Relaxed structures: ZnTe/InAs0.5P0.5 on GaSb(110)

Each layer is strained to the substrate's lattice, and an alloy is one quasirandom cell.

Bulk InAs0.5P0.5, strained in its (110) plane (8 As, 16 In and 8 P atoms), relaxed in r2SCAN+rVV10:
32
Lattice="8.6394 0 0 0 12.218 0 0 0 8.3501" pbc="T T T"
In 4.322 6.191 1.046
In 8.587 12.152 1.046
As 2.176 4.623 1.061
As 6.465 4.622 1.059
In 8.639 6.144 1.093
As 2.173 10.685 1.057
P 6.463 10.677 1.059
In 4.37 12.198 1.091
P 4.337 1.514 3.149
As 8.625 1.522 3.147
In 2.212 2.99 3.135
P 4.333 7.678 3.146
P 8.625 7.679 3.149
In 6.477 9.147 3.135
In 6.43 3.038 3.177
In 2.161 9.103 3.175
As 2.174 4.626 5.203
P 6.463 4.622 5.201
In 4.367 6.144 5.215
In 8.589 6.097 5.173
P 2.175 10.681 5.202
P 6.466 10.681 5.204
In -0.001 12.105 5.215
In 4.322 12.15 5.175
As 4.335 1.517 7.292
As 8.623 1.518 7.29
In 2.16 3.039 7.305
In 6.477 3.087 7.258
P 4.336 7.675 7.29
As 8.626 7.678 7.292
In 2.21 9.148 7.26
In 6.432 9.193 7.304

A superlattice of the two layers (16 As, 32 In, 16 P, 32 Te and 32 Zn atoms), relaxed in r2SCAN:
128
Lattice="8.6394 0 0 0 12.218 0 0 0 33.8704" pbc="T T T"
Zn 4.324 6.277 0.907
Zn 4.326 0.104 1.007
Zn 8.634 0.097 1.015
Zn 0.001 6.216 0.991
Te 2.177 4.682 1.116
Te 6.467 4.68 1.101
Te 2.165 10.762 1.107
Te 6.475 10.757 1.115
Te 0.001 1.588 3.207
Te 4.32 1.583 3.208
Zn 2.164 3.109 3.243
Zn 6.476 3.106 3.234
Te 0.002 7.684 3.207
Te 4.319 7.681 3.18
Zn 2.163 9.203 3.243
Zn 6.478 9.196 3.248
Zn 4.32 6.164 5.342
Zn -0.001 0.058 5.357
Zn 4.321 0.055 5.359
Te 2.16 4.643 5.381
Te 6.48 4.643 5.372
Zn 0 6.164 5.36
Te 2.159 10.754 5.371
Te 6.48 10.752 5.375
Te -0.001 1.588 7.508
Te 4.32 1.587 7.51
Zn 2.16 3.107 7.526
Zn 6.479 3.109 7.519
Te 0 7.699 7.509
Te 4.32 7.697 7.497
Zn 2.16 9.218 7.518
Zn 6.479 9.22 7.526
Zn 4.32 6.167 9.648
Zn -0.001 0.051 9.65
Zn 4.32 0.053 9.655
Te 2.16 4.645 9.666
Te 6.479 4.644 9.664
Zn 8.639 6.164 9.654
Te 2.16 10.75 9.665
Te 6.479 10.749 9.675
Te 0 1.592 11.79
Te 4.319 1.59 11.801
Zn 2.16 3.114 11.816
Zn 6.479 3.11 11.812
Te 0 7.698 11.802
Te 4.319 7.697 11.799
Zn 2.16 9.219 11.816
Zn 6.479 9.217 11.83
Zn 4.323 0.039 13.929
Zn 8.633 0.045 13.916
Zn 4.326 6.154 13.936
Zn 8.632 6.16 13.94
Te 2.158 4.641 13.967
Te 6.48 4.632 13.966
Te 2.157 10.746 13.964
Te 6.48 10.739 13.987
Te 8.634 1.602 16.05
Te 4.324 1.601 16.064
Te 4.333 7.733 16.06
Te 8.625 7.734 16.068
Zn 2.16 3.162 16.17
Zn 6.479 3.166 16.178
Zn 2.162 9.265 16.169
Zn 6.475 9.322 16.248
As 2.168 4.528 18.168
As 6.472 4.526 18.186
As 2.169 10.608 18.182
P 6.47 10.614 18.197
In 8.597 12.048 18.295
In 4.362 12.081 18.335
In 0 6.018 18.355
In 4.32 6.033 18.356
P 4.337 1.463 20.329
As 8.626 1.474 20.336
In 2.21 2.937 20.266
In 6.432 2.988 20.326
P 4.333 7.631 20.349
P 8.625 7.63 20.333
In 2.16 9.058 20.319
In 6.478 9.1 20.281
As 2.174 4.566 22.35
P 6.462 4.565 22.363
In 8.59 6.04 22.355
In 4.366 6.088 22.411
P 2.176 10.621 22.364
P 6.465 10.623 22.364
In 0 12.046 22.396
In 4.321 12.096 22.354
In 6.478 3.03 24.417
In 2.209 9.093 24.422
As 4.334 1.463 24.467
As 8.623 1.461 24.467
In 2.159 2.984 24.455
P 4.335 7.621 24.476
As 8.626 7.621 24.47
In 6.432 9.137 24.461
As 2.175 4.563 26.568
As 6.465 4.564 26.569
In 0 6.086 26.62
In 4.321 6.132 26.577
As 2.172 10.632 26.569
P 6.463 10.625 26.563
In 4.369 12.143 26.617
In 8.586 12.101 26.58
In 2.211 2.929 28.639
In 6.478 9.094 28.631
P 4.337 1.454 28.677
As 8.625 1.46 28.688
In 6.43 2.98 28.683
P 4.334 7.622 28.672
P 8.624 7.621 28.673
In 2.16 9.05 28.682
As 2.173 4.577 30.699
P 6.464 4.571 30.705
In 8.591 6.047 30.709
In 4.365 6.089 30.747
P 2.175 10.632 30.711
P 6.466 10.633 30.695
In 4.321 12.106 30.725
In 0 12.058 30.779
In 2.16 2.925 32.735
In 6.48 2.961 32.69
In 2.203 9.029 32.697
In 6.441 9.043 32.696
P 4.329 7.589 32.836
As 4.331 1.442 32.858
As 8.629 1.442 32.875
As 8.634 7.578 32.856
